Relaxed structures from a DFT study of the Ga vacancy at the As core of the 30° Shockley partial in GaAs (F-43m)

They can include metastable forms and reference structures, such as a clean host or a free molecule. Learned potentials proposed many of the starting structures, and made any amorphous part.

The defect in the dipole's cell (As288Ga287, charge -1), relaxed in r2SCAN:
575
Lattice="21.4436 -19.6645 0.9696 20.3312 19.6645 -0.8532 0 0 16.0337" pbc="T T T"
As 12.498 9.43 -0.361
Ga 28.716 10.214 -0.279
As 17.178 6.127 -0.184
As 24.143 6.115 -0.151
Ga 19.502 6.935 -0.152
Ga 26.452 6.928 -0.203
As 19.479 9.388 -0.163
As 26.418 9.376 -0.206
Ga 14.83 10.229 -0.233
Ga 21.796 10.199 -0.157
As 14.86 12.688 -0.206
Ga 17.236 3.673 -0.122
Ga 24.209 3.665 -0.098
As 21.8 12.653 -0.121
Ga 17.193 13.495 -0.133
Ga 24.112 13.464 -0.149
As 24.131 15.916 -0.068
Ga 22.01 0.397 0.041
As 17.265 15.95 -0.048
Ga 19.601 16.778 -0.026
As 12.786 -0.468 0.086
Ga 26.854 -2.856 0.236
Ga 12.905 -2.944 0.263
As 29.293 -6.925 0.402
As 31.644 -3.577 0.394
Ga 10.686 -6.26 0.477
Ga 31.622 -6.058 0.494
As 10.659 -3.841 0.491
As 8.37 -7.024 0.605
Ga 6.106 -2.963 0.729
As 6.443 -0.513 0.812
Ga 4.125 0.457 0.809
Ga 34.005 -2.801 0.86
As 41.263 -0.424 1.081
Ga 38.968 0.413 1.155
As 4.305 2.895 1.194
Ga 6.668 3.75 1.227
As 34.175 -0.36 1.279
As 6.642 6.195 1.4
Ga 34.495 3.749 1.506
As 34.527 6.193 1.538
Ga 8.985 6.959 1.556
Ga 11.328 10.272 1.618
As 11.385 2.836 1.67
As 32.195 2.993 1.676
As 13.678 6.137 1.721
Ga 29.907 6.987 1.675
As 29.886 9.424 1.699
Ga 13.701 3.678 1.801
As 27.618 6.127 1.792
Ga 16.004 6.948 1.806
As 15.996 9.406 1.784
As 22.951 9.378 1.844
Ga 18.322 10.216 1.839
Ga 25.262 10.188 1.808
As 25.251 12.634 1.842
As 18.41 2.853 1.905
As 25.376 2.852 1.909
Ga 20.728 3.664 1.916
Ga 27.676 3.673 1.851
As 20.667 6.116 1.861
Ga 22.981 6.927 1.853
As 18.342 12.674 1.875
Ga 20.664 13.493 1.893
As 9.495 -0.648 2.008
As 23.207 -0.422 2.043
As 30.045 -0.404 1.953
Ga 18.521 0.403 2.041
Ga 25.511 0.4 2.007
As 20.723 15.951 1.977
Ga 23.044 16.787 1.954
As 16.205 -0.418 2.072
Ga 11.653 0.425 2.069
As 18.751 -16.787 2.208
Ga 21.07 -15.966 2.172
As 21.03 -3.687 2.186
Ga 16.368 -2.871 2.202
Ga 23.344 -2.872 2.19
As 21.119 -13.508 2.254
Ga 16.501 -12.67 2.314
Ga 23.444 -12.695 2.26
As 16.499 -10.219 2.337
As 23.453 -10.233 2.292
Ga 18.809 -9.408 2.292
Ga 25.776 -9.41 2.338
As 18.78 -6.954 2.273
As 25.763 -6.952 2.309
Ga 14.13 -6.153 2.348
Ga 21.094 -6.141 2.257
As 14.071 -3.695 2.288
As 28.048 -3.673 2.284
Ga 30.371 -2.817 2.32
Ga 28.089 -6.128 2.378
Ga 32.177 0.652 2.376
As 30.452 -10.231 2.489
Ga 11.865 -9.431 2.468
As 11.836 -6.986 2.493
As 32.795 -6.918 2.536
Ga 9.538 -3.036 2.51
Ga 7.225 -6.234 2.638
As 7.238 -3.804 2.697
Ga 35.138 -6.14 2.757
As 35.198 -3.683 2.842
Ga 37.558 -2.884 2.934
As 2.986 -0.414 2.869
Ga 7.474 0.412 2.905
Ga 0.657 0.411 2.981
As 37.81 -0.431 3.138
Ga 35.524 0.372 3.243
As 7.773 2.851 3.288
As 35.627 2.862 3.461
Ga 10.141 3.587 3.617
As 10.154 6.081 3.595
Ga 33.378 6.993 3.563
As 12.49 9.415 3.649
Ga 31.087 3.842 3.691
As 31.051 6.255 3.682
Ga 12.478 6.938 3.699
Ga 28.734 10.203 3.729
As 14.908 2.856 3.838
As 28.841 2.859 3.842
As 17.18 6.126 3.825
Ga 26.459 6.938 3.802
As 19.483 9.392 3.844
As 26.426 9.386 3.801
Ga 14.822 10.226 3.776
As 14.847 12.689 3.806
As 21.904 2.85 3.93
Ga 17.233 3.671 3.891
Ga 24.21 3.664 3.907
As 24.151 6.117 3.854
Ga 19.502 6.937 3.858
Ga 21.801 10.206 3.852
As 21.811 12.662 3.887
Ga 17.181 13.494 3.881
Ga 24.125 13.481 3.861
As 24.172 15.939 3.934
As 19.732 -0.419 4.039
Ga 22.034 0.399 4.029
Ga 28.912 0.38 3.978
As 17.242 15.951 3.972
Ga 19.574 16.781 3.991
As 26.624 -0.421 4.053
Ga 15.024 0.409 4.072
As 22.22 -16.79 4.167
Ga 17.593 -15.964 4.23
Ga 24.554 -15.972 4.169
As 17.552 -3.688 4.205
As 24.521 -3.69 4.219
Ga 19.856 -2.871 4.176
As 12.708 -0.433 4.161
As 17.645 -13.504 4.301
As 24.601 -13.507 4.268
Ga 19.959 -12.688 4.265
As 19.965 -10.229 4.294
Ga 22.284 -9.416 4.292
As 15.312 -6.96 4.336
As 22.26 -6.958 4.271
Ga 17.616 -6.141 4.276
Ga 24.58 -6.143 4.297
Ga 12.917 -2.883 4.301
Ga 26.841 -2.864 4.252
Ga 26.921 -12.661 4.353
As 13.042 -10.235 4.44
As 26.947 -10.202 4.366
Ga 15.342 -9.41 4.352
As 29.296 -6.919 4.411
As 31.661 -3.573 4.399
Ga 29.283 -9.391 4.464
Ga 10.67 -6.169 4.515
Ga 31.628 -6.055 4.501
As 8.383 -7.021 4.621
As 10.639 -3.704 4.563
Ga 6.16 -2.918 4.735
Ga 34.046 -2.838 4.852
As 6.366 -0.452 4.899
Ga 4.074 0.415 4.943
Ga 32.264 0.648 4.861
As 41.217 -0.42 5.088
Ga 38.915 0.414 5.18
As 4.255 2.872 5.212
As 34.393 -0.426 5.273
Ga 6.601 3.686 5.286
As 6.642 6.15 5.387
Ga 34.518 3.757 5.487
As 34.534 6.2 5.55
As 32.235 2.973 5.639
Ga 8.981 6.94 5.559
Ga 11.323 10.265 5.624
As 11.373 2.789 5.71
As 13.668 6.118 5.732
Ga 29.903 6.992 5.714
As 29.89 9.425 5.722
Ga 13.705 3.653 5.81
Ga 27.667 3.677 5.829
As 27.614 6.131 5.8
Ga 15.998 6.938 5.812
As 15.991 9.397 5.79
Ga 18.318 10.208 5.845
Ga 25.265 10.191 5.816
As 30.243 -0.348 5.947
As 18.427 2.857 5.91
As 25.368 2.852 5.918
Ga 20.739 3.669 5.924
As 20.674 6.121 5.867
Ga 22.988 6.931 5.858
As 22.955 9.382 5.851
As 25.252 12.638 5.852
As 18.338 12.664 5.879
Ga 20.659 13.485 5.898
As 16.289 -0.422 6.038
Ga 18.578 0.408 6.028
Ga 25.471 0.399 6.041
As 20.714 15.94 5.975
Ga 23.031 16.776 5.956
As 23.178 -0.424 6.062
As 18.736 -16.787 6.218
Ga 21.056 -15.964 6.183
As 21.022 -3.688 6.199
Ga 16.396 -2.874 6.207
Ga 23.335 -2.873 6.201
Ga 11.602 0.38 6.24
As 21.112 -13.506 6.261
Ga 16.507 -12.665 6.321
Ga 23.434 -12.687 6.271
As 23.452 -10.226 6.301
Ga 18.809 -9.406 6.304
As 18.776 -6.952 6.286
As 25.769 -6.938 6.321
Ga 14.153 -6.163 6.35
Ga 21.089 -6.142 6.269
As 14.108 -3.71 6.283
As 28.07 -3.652 6.289
Ga 30.4 -2.779 6.319
As 16.498 -10.214 6.351
Ga 25.774 -9.397 6.356
Ga 28.099 -6.113 6.387
As 30.446 -10.247 6.493
Ga 11.876 -9.454 6.456
As 11.864 -7.018 6.462
As 32.788 -6.923 6.546
Ga 7.226 -6.227 6.643
As 7.217 -3.79 6.724
Ga 9.511 -3.019 6.661
Ga 35.129 -6.14 6.776
As 35.179 -3.681 6.877
As 2.862 -0.423 6.912
Ga 37.533 -2.871 6.955
Ga 0.585 0.416 6.993
Ga 7.34 0.435 6.989
As 37.741 -0.412 7.188
As 9.506 -0.62 7.255
Ga 35.438 0.447 7.328
As 7.749 2.856 7.319
As 35.613 2.906 7.482
Ga 10.132 3.609 7.624
As 10.146 6.09 7.606
Ga 33.372 6.998 7.579
Ga 31.089 3.722 7.677
As 31.072 6.174 7.682
Ga 12.477 6.939 7.704
As 12.488 9.414 7.656
Ga 28.722 10.212 7.733
As 14.939 2.857 7.844
As 28.813 2.883 7.84
As 17.188 6.134 7.831
Ga 26.454 6.931 7.812
As 26.423 9.379 7.809
Ga 14.822 10.219 7.782
As 14.852 12.68 7.811
Ga 28.995 0.439 7.911
As 21.905 2.85 7.942
Ga 17.251 3.683 7.893
Ga 24.211 3.667 7.918
As 24.146 6.118 7.865
Ga 19.509 6.942 7.864
As 19.483 9.394 7.853
Ga 21.801 10.205 7.86
As 21.802 12.657 7.895
Ga 17.184 13.49 7.885
Ga 24.112 13.474 7.869
As 24.135 15.923 7.943
As 26.69 -0.407 8.03
Ga 15.197 0.417 8.043
As 17.25 15.946 7.969
Ga 19.582 16.779 7.997
As 12.958 -0.461 8.118
As 19.721 -0.418 8.064
Ga 22.02 0.398 8.053
As 22.202 -16.787 8.177
Ga 17.596 -15.96 8.248
Ga 24.533 -15.961 8.193
As 17.545 -3.686 8.228
As 24.529 -3.68 8.225
Ga 19.851 -2.87 8.193
As 17.645 -13.501 8.312
As 24.592 -13.503 8.277
Ga 19.96 -12.688 8.278
As 19.968 -10.229 8.303
Ga 22.286 -9.415 8.304
As 22.265 -6.956 8.28
Ga 17.609 -6.141 8.292
Ga 24.584 -6.135 8.307
Ga 12.968 -2.922 8.302
Ga 26.852 -2.854 8.252
Ga 26.925 -12.695 8.357
As 26.948 -10.226 8.369
Ga 15.332 -9.409 8.367
As 15.301 -6.956 8.36
As 29.29 -6.928 8.42
As 31.644 -3.578 8.412
As 13.022 -10.215 8.469
Ga 29.279 -9.403 8.471
Ga 10.723 -6.304 8.507
Ga 31.62 -6.06 8.512
As 10.745 -3.896 8.532
As 8.391 -7.024 8.618
Ga 6.101 -2.912 8.746
Ga 34.005 -2.802 8.877
As 6.148 -0.443 8.9
Ga 3.913 0.424 8.982
As 41.24 -0.425 9.124
Ga 38.953 0.411 9.18
As 4.229 2.872 9.227
As 34.181 -0.36 9.292
Ga 6.591 3.669 9.337
As 6.634 6.136 9.407
Ga 34.497 3.747 9.526
As 34.529 6.191 9.561
Ga 8.972 6.934 9.578
Ga 11.321 10.26 9.634
As 11.417 2.829 9.685
As 32.196 2.992 9.693
As 13.681 6.139 9.734
Ga 29.909 6.991 9.692
As 29.889 9.429 9.716
As 9.555 -0.613 9.784
Ga 13.731 3.684 9.803
As 27.62 6.131 9.809
Ga 16.009 6.95 9.819
As 15.995 9.406 9.8
Ga 25.267 10.196 9.822
As 18.424 2.858 9.922
As 25.377 2.854 9.926
Ga 20.737 3.671 9.934
Ga 27.677 3.676 9.867
As 20.674 6.122 9.877
Ga 22.987 6.933 9.869
As 22.957 9.383 9.859
Ga 18.32 10.215 9.854
As 25.26 12.642 9.852
As 18.336 12.67 9.89
Ga 20.657 13.487 9.91
As 30.045 -0.404 9.969
Ga 11.735 0.414 10.022
Ga 25.51 0.402 10.025
As 20.708 15.941 9.988
Ga 23.024 16.775 9.973
As 16.292 -0.419 10.088
As 23.206 -0.418 10.063
Ga 18.582 0.41 10.068
As 18.744 -16.789 10.23
Ga 21.061 -15.963 10.203
As 21.032 -3.686 10.206
Ga 16.384 -2.873 10.236
Ga 23.345 -2.868 10.208
As 21.115 -13.506 10.275
Ga 16.503 -12.67 10.333
Ga 23.439 -12.694 10.293
As 23.451 -10.232 10.313
Ga 18.81 -9.409 10.312
As 18.781 -6.954 10.293
As 25.762 -6.954 10.327
Ga 21.094 -6.141 10.276
As 14.085 -3.698 10.336
As 28.046 -3.673 10.3
Ga 30.37 -2.817 10.337
As 16.5 -10.219 10.357
Ga 25.775 -9.414 10.362
Ga 14.134 -6.153 10.375
Ga 28.087 -6.129 10.396
Ga 32.18 0.651 10.39
As 30.443 -10.251 10.503
Ga 11.863 -9.416 10.506
Ga 9.552 -2.993 10.468
As 11.833 -6.966 10.556
As 32.79 -6.928 10.552
Ga 7.232 -6.21 10.631
As 7.252 -3.781 10.684
Ga 35.133 -6.146 10.774
As 35.193 -3.688 10.86
Ga 7.439 0.333 10.863
Ga 37.552 -2.887 10.955
As 2.88 -0.432 11.009
Ga 0.597 0.413 11.059
As 37.805 -0.434 11.167
Ga 35.521 0.368 11.265
As 7.768 2.785 11.329
As 35.626 2.858 11.481
Ga 10.115 3.586 11.59
As 10.148 6.077 11.613
Ga 33.377 6.996 11.584
Ga 31.087 3.844 11.708
As 31.05 6.258 11.7
Ga 12.473 6.935 11.709
As 12.488 9.411 11.666
Ga 28.736 10.223 11.738
As 17.183 6.13 11.839
Ga 26.462 6.945 11.818
As 26.429 9.394 11.817
Ga 14.82 10.224 11.792
As 14.846 12.687 11.823
As 14.915 2.868 11.855
As 21.907 2.852 11.949
As 28.841 2.861 11.859
Ga 17.244 3.679 11.906
Ga 24.212 3.668 11.925
As 24.154 6.121 11.872
Ga 19.505 6.938 11.873
As 19.483 9.391 11.859
Ga 21.8 10.204 11.867
As 21.811 12.657 11.899
Ga 17.18 13.491 11.899
Ga 24.124 13.477 11.872
As 24.178 15.924 11.93
Ga 28.912 0.381 11.994
As 17.242 15.947 11.991
Ga 19.575 16.774 12.012
As 12.792 -0.438 12.089
As 19.746 -0.418 12.079
As 26.623 -0.42 12.072
Ga 15.107 0.427 12.053
Ga 22.045 0.402 12.059
As 22.213 -16.788 12.196
Ga 24.556 -15.976 12.232
As 17.561 -3.69 12.234
As 24.523 -3.689 12.236
Ga 19.865 -2.87 12.2
Ga 17.591 -15.965 12.252
As 17.645 -13.505 12.32
As 24.6 -13.512 12.298
Ga 19.958 -12.688 12.288
As 19.966 -10.229 12.314
Ga 22.284 -9.415 12.313
As 22.261 -6.958 12.29
Ga 17.619 -6.144 12.299
Ga 24.581 -6.142 12.314
Ga 12.871 -2.9 12.331
Ga 26.842 -2.863 12.269
Ga 26.933 -12.698 12.383
As 26.952 -10.228 12.379
Ga 15.343 -9.409 12.373
As 15.313 -6.96 12.362
As 29.294 -6.925 12.425
As 31.659 -3.576 12.416
As 13.041 -10.231 12.468
Ga 29.28 -9.399 12.48
Ga 31.626 -6.059 12.517
As 8.375 -6.999 12.627
Ga 10.63 -6.053 12.55
As 10.537 -3.549 12.639
Ga 6.143 -2.853 12.69
Ga 34.044 -2.841 12.871
Ga 4.283 0.352 12.94
Ga 32.262 0.647 12.877
As 6.604 -0.491 13.009
As 41.186 -0.426 13.148
Ga 38.896 0.414 13.221
As 4.314 2.835 13.226
As 34.389 -0.428 13.294
Ga 6.679 3.618 13.425
As 6.66 6.11 13.41
Ga 34.516 3.754 13.504
As 34.536 6.196 13.565
Ga 8.977 6.941 13.586
Ga 11.323 10.267 13.642
As 11.321 2.875 13.739
As 32.233 2.972 13.656
As 13.665 6.133 13.749
Ga 29.901 7.002 13.73
As 29.883 9.437 13.737
Ga 13.709 3.673 13.828
Ga 27.667 3.681 13.845
As 27.614 6.135 13.817
Ga 16.002 6.94 13.827
As 15.992 9.399 13.807
Ga 25.254 10.176 13.833
As 18.42 2.855 13.93
As 25.369 2.853 13.936
Ga 20.735 3.665 13.942
As 20.668 6.115 13.885
Ga 22.982 6.923 13.875
As 22.945 9.371 13.868
Ga 18.321 10.209 13.861
As 25.234 12.615 13.866
As 18.344 12.665 13.895
Ga 20.666 13.485 13.912
As 30.243 -0.348 13.963
As 20.735 15.941 13.988
Ga 23.062 16.772 13.957
As 16.264 -0.421 14.069
As 23.182 -0.423 14.089
Ga 18.565 0.406 14.058
Ga 25.475 0.401 14.062
Ga 11.893 0.557 14.089
As 18.735 -16.786 14.24
Ga 21.057 -15.964 14.208
As 21.028 -3.688 14.22
Ga 16.385 -2.875 14.222
Ga 23.34 -2.873 14.22
As 21.114 -13.505 14.283
Ga 16.507 -12.667 14.339
Ga 23.439 -12.688 14.298
As 23.454 -10.226 14.32
Ga 18.811 -9.407 14.323
As 18.78 -6.954 14.306
As 25.772 -6.943 14.333
Ga 21.092 -6.142 14.287
As 14.091 -3.706 14.299
As 28.071 -3.654 14.305
Ga 30.399 -2.78 14.335
As 16.501 -10.216 14.369
Ga 25.779 -9.403 14.366
Ga 14.139 -6.161 14.367
Ga 28.101 -6.115 14.402
As 30.449 -10.246 14.507
Ga 11.861 -9.424 14.468
As 11.836 -6.976 14.47
As 32.789 -6.922 14.562
Ga 7.202 -6.251 14.654
As 7.125 -3.841 14.704
Ga 35.131 -6.14 14.794
Ga 9.289 -2.782 14.816
As 35.181 -3.682 14.895
As 2.944 -0.428 14.879
Ga 37.536 -2.874 14.974
Ga 0.648 0.417 15.001
As 37.726 -0.414 15.218
Ga 35.428 0.447 15.352
As 7.781 2.686 15.416
As 35.611 2.905 15.499
As 10.167 6.121 15.624
Ga 33.369 6.999 15.587
As 8.723 -0.412 15.66
Ga 10.01 3.647 15.68
Ga 31.088 3.724 15.693
As 31.07 6.176 15.696
Ga 12.482 6.96 15.73
Ga 28.997 0.44 15.928
As 14.91 2.856 15.867
As 28.812 2.883 15.857
As 26.694 -0.409 16.048
Ga 15.096 0.408 16.046
As 21.901 2.847 15.96
As 19.705 -0.419 16.091
As 22.23 -16.787 16.189
Ga 24.574 -15.983 16.189
As 17.54 -3.685 16.24
As 24.533 -3.682 16.242
Ga 19.848 -2.871 16.208
Ga 17.594 -15.96 16.265
As 17.645 -13.501 16.33
As 24.61 -13.515 16.29
Ga 19.96 -12.687 16.295
As 19.97 -10.229 16.321
Ga 22.288 -9.413 16.32
As 22.267 -6.956 16.297
Ga 17.606 -6.141 16.306
Ga 24.587 -6.137 16.32
Ga 26.942 -12.69 16.36
As 26.952 -10.222 16.38
Ga 15.331 -9.41 16.381
As 15.298 -6.957 16.371
As 13.02 -10.214 16.467
Ga 29.283 -9.399 16.485
